Relaxed crystal structures

MnFe3Al (P21/c), relaxed in r2SCAN:
{"group": "P2_1/c", "cell": {"a": 4.804, "b": 8.342, "c": 7.146, "beta": 118.49}, "sites": [["Mn", "4e", 0.2185, 0.1269, 0.1551], ["Fe", "4e", 0.0082, 0.6251, 0.7551], ["Fe", "4e", 0.1635, 0.6215, 0.1405], ["Fe", "4e", 0.4097, 0.1124, 0.5581], ["Al", "4e", 0.3953, 0.6393, 0.5458]]}

MnAlB4 (Pbam), relaxed in r2SCAN:
{"group": "Pbam", "cell": {"a": 6.011, "b": 10.581, "c": 3.171}, "sites": [["Al", "4g", 0.0814, 0.1423, 0], ["Mn", "4g", 0.1486, 0.4133, 0], ["B", "4h", 0.3085, 0.3134, 0.5], ["B", "4h", 0.3621, 0.4825, 0.5], ["B", "4h", 0.392, 0.0609, 0.5], ["B", "4h", 0.5186, 0.2061, 0.5]]}

Mn3AlB4 (Pmmm), relaxed in r2SCAN:
{"group": "Pmmm", "cell": {"a": 2.95, "b": 2.976, "c": 8.131}, "sites": [["Al", "1a", 0, 0, 0], ["Mn", "2t", 0.5, 0.5, 0.1983], ["Mn", "1d", 0.5, 0, 0.5], ["B", "2q", 0, 0, 0.2803], ["B", "2r", 0, 0.5, 0.3926]]}

MnAlAs2 (P3m1), relaxed in r2SCAN:
{"group": "P3m1", "cell": {"a": 3.839, "c": 6.538}, "sites": [["As", "1a", 0, 0, 0], ["Mn", "1c", "2/3", "1/3", 0.2811], ["As", "1b", "1/3", "2/3", 0.4668], ["Al", "1b", "1/3", "2/3", 0.8378]]}

MnAl2As3 (R3m), relaxed in r2SCAN:
{"group": "R3m", "cell": {"a": 3.907, "c": 29.506}, "sites": [["As", "3a", 0, 0, 0], ["Mn", "3a", 0, 0, 0.7303], ["As", "3a", 0, 0, 0.4369], ["Al", "3a", 0, 0, 0.5197], ["As", "3a", 0, 0, 0.2163], ["Al", "3a", 0, 0, 0.299]]}
